Relaxed surfaces of ZrNb5C4 (C2/m)

Miller indices refer to the conventional cell with roughly a = 13.6 Å, b = 3.1 Å, c = 6.3 Å, beta = 104.6°. A slab's termination, or an adsorbate's site, needn't be the most stable one. Unless it was free, the lattice is the bulk crystal's, which may come from another functional.

A (11-2) slab (20 C, 25 Nb and 5 Zr atoms), relaxed in LDA:
50
Lattice="6.981 0 0 2.9616 8.3713 0 0 0 24.0052" pbc="T T F"
C 7.65 2.202 7.404
C 4.824 0.739 7.511
C 2.248 6.184 7.472
C 5.099 7.639 7.535
Zr 9.921 8.349 7.54
Nb 2.742 1.296 7.717
Nb 5.605 2.713 7.683
Nb 8.453 4.22 7.715
Nb 4.325 5.689 7.803
Nb 7.181 7.037 7.771
C 8.387 4.233 9.74
Nb 4.894 0.705 9.757
C 2.815 1.343 9.83
Zr 7.669 2.063 9.808
C 5.555 2.798 9.79
Nb 6.298 4.832 9.829
Nb 9.187 6.289 9.8
Nb 5.008 7.68 9.775
C 2.952 8.307 9.791
Nb 3.475 3.415 9.863
Nb 5.605 2.823 11.939
C 9.074 6.329 11.948
Nb 2.779 1.394 11.961
C 3.524 3.432 12.026
Zr 8.381 4.174 12.003
C 6.257 4.917 11.979
Nb 7.002 6.955 12.044
Nb 9.862 8.36 12.003
C 7.688 2.02 12.057
Nb 4.176 5.526 12.066
Nb 6.306 4.934 14.142
C 6.829 0.042 14.214
Nb 4.773 0.669 14.23
Nb 7.575 2.06 14.205
Nb 3.482 3.517 14.176
C 4.226 5.551 14.215
Zr 9.093 6.286 14.198
C 6.966 7.006 14.175
Nb 4.886 7.644 14.249
C 8.375 4.116 14.265
Nb 2.6 1.312 16.234
Nb 5.455 2.66 16.202
Nb 8.309 4.129 16.291
Nb 4.176 5.636 16.322
Nb 7.039 7.053 16.289
Zr 6.841 0 16.465
C 4.682 0.71 16.47
C 7.533 2.165 16.534
C 4.957 7.61 16.495
C 9.112 6.147 16.601

A (100) slab (8 C, 10 Nb and 2 Zr atoms), relaxed in LDA with the first 7 atoms held:
20
Lattice="3.1262 0 0 0 6.3054 0 0 0 26.0703" pbc="T T F"
C 1.563 1.205 11.839
Zr 0 2.847 11.915
Nb 0 6 11.915
C 1.563 4.49 11.99
Nb 1.563 1.311 14.08
Nb 1.563 4.317 14.149
C 0 2.82 14.163
C 1.563 4.563 7.469
Nb 0 3.104 7.605
Nb 0 5.992 7.803
Nb 1.563 1.355 9.708
C 0 2.885 9.667
Nb 1.563 4.41 9.761
Nb 0 5.991 16.227
C 1.563 1.16 16.276
Nb 0 2.647 16.29
Nb 1.563 4.294 18.178
C 0 5.821 18.412
Zr 1.563 1.152 18.492
C 0 2.813 18.534

A (001) slab (24 C, 30 Nb and 6 Zr atoms), relaxed in LDA:
60
Lattice="6.2523 0 0 1.5631 6.8038 0 0 0 33.2951" pbc="T T F"
Nb 6.247 0.855 7.683
Nb 1.509 3.327 8.604
Nb 4.74 3.335 8.623
C 1.527 1.225 8.904
C 4.725 1.231 8.906
Nb 3.101 5.933 9.642
Nb 6.272 5.932 9.649
C 3.116 3.773 9.942
C 6.259 3.778 10.003
Zr 3.123 1.581 10.506
Zr 6.251 1.599 10.631
C 1.567 6.203 11.11
C 4.683 6.213 11.098
Nb 1.575 4.062 11.483
Nb 4.671 4.064 11.471
C 1.572 1.93 12.161
C 4.677 1.929 12.163
Nb 3.138 6.612 12.542
Nb 6.238 6.608 12.541
Nb 3.127 2.404 13.589
Nb 6.251 2.407 13.614
Nb 1.562 4.988 14.662
Nb 4.689 4.993 14.661
C 1.563 2.861 15.039
C 4.688 2.859 15.039
Nb 1.564 0.719 15.713
Nb 4.688 0.719 15.71
C 3.126 5.388 16.103
C 6.253 5.386 16.104
Zr 3.127 3.205 16.644
Zr 6.251 3.205 16.651
C 3.126 1.023 17.191
C 6.253 1.021 17.192
Nb 1.562 5.69 17.583
Nb 4.69 5.691 17.585
C 1.563 3.549 18.256
C 4.69 3.55 18.256
Nb 1.564 1.421 18.633
Nb 4.689 1.417 18.634
Nb 3.127 4.002 19.682
Nb 6.252 4.005 19.706
Nb 1.552 6.601 20.753
Nb 4.703 6.605 20.754
C 1.554 4.48 21.134
C 4.701 4.48 21.132
Nb 1.551 2.348 21.813
Nb 4.707 2.345 21.824
C 1.56 0.206 22.185
C 4.696 0.196 22.198
Zr 3.127 4.81 22.664
Zr 6.256 4.828 22.789
C 3.119 2.631 23.292
C 6.263 2.636 23.353
Nb 3.106 0.477 23.647
Nb 6.277 0.476 23.653
C 1.6 5.185 24.391
C 4.654 5.178 24.389
Nb 1.617 3.082 24.691
Nb 4.638 3.074 24.672
Nb 3.131 5.554 25.612

A (11-1) slab (32 C, 40 Nb and 8 Zr atoms), relaxed in LDA:
80
Lattice="7.0378 0 0 2.5511 13.2215 0 0 0 26.1519" pbc="T T F"
Nb 6.888 13.061 7.719
C 4.073 6.294 8.189
C 8.776 12.958 8.158
Nb 4.105 4.252 8.294
Nb 8.852 10.761 8.503
Nb 6.235 1.936 8.688
C 6.146 4.078 8.656
Nb 3.972 8.412 8.711
C 3.866 10.629 8.689
Zr 6.14 6.313 8.898
Zr 3.844 12.929 8.874
C 1.293 1.971 9.076
C 6.069 8.551 9.103
Nb 5.869 10.659 9.4
Nb 1.079 4.094 9.471
C 1.241 6.305 9.503
C 6.052 12.927 9.533
Nb 3.284 1.846 9.822
Nb 8.07 8.376 9.874
Nb 3.31 6.137 10.247
Nb 8.155 12.792 10.334
Nb 5.49 3.945 10.805
Nb 3.265 10.542 10.855
C 5.386 6.081 11.002
C 3.169 12.711 10.984
Nb 0.646 1.687 11.223
Nb 5.413 8.275 11.24
C 7.561 3.839 11.502
C 5.341 10.443 11.479
Zr 7.531 6.063 11.719
Zr 5.32 12.685 11.651
C 2.749 1.705 11.893
C 7.521 8.294 11.93
Nb 2.59 3.851 12.2
Nb 7.391 10.445 12.164
C 2.673 6.058 12.343
C 7.48 12.676 12.352
Nb 4.791 1.609 12.615
Nb 2.544 8.177 12.616
Nb 4.73 5.923 13.091
Nb 2.521 12.57 13.061
Nb 6.947 3.662 13.537
Nb 4.707 10.315 13.536
C 6.809 5.816 13.8
C 4.578 12.435 13.809
Nb 2.11 1.42 13.952
Nb 6.898 8.048 13.988
C 6.768 10.199 14.221
C 1.951 3.566 14.259
Zr 6.758 12.43 14.433
Zr 1.931 5.807 14.501
C 4.176 1.432 14.65
C 1.91 8.05 14.673
Nb 4.054 3.584 14.929
Nb 8.876 10.217 14.912
C 8.903 12.412 15.149
C 4.082 5.781 15.168
Nb 6.247 1.326 15.347
Nb 3.986 7.951 15.297
Nb 6.134 5.7 15.818
Nb 3.941 12.355 15.905
Nb 1.416 3.425 16.33
Nb 6.219 10.117 16.278
C 1.199 5.565 16.619
C 6.009 12.187 16.649
Nb 3.621 1.177 16.681
Nb 8.419 7.834 16.752
C 8.22 9.942 17.049
C 3.407 3.3 17.076
Zr 3.407 5.564 17.278
Zr 8.149 12.18 17.254
Nb 3.279 10.081 17.441
C 5.592 1.193 17.496
Nb 5.503 3.335 17.464
C 3.385 7.864 17.463
Nb 5.437 7.732 17.649
Nb 0.595 1.019 17.857
C 5.512 5.535 17.994
C 3.178 12.199 17.962
Nb 7.401 5.432 18.433
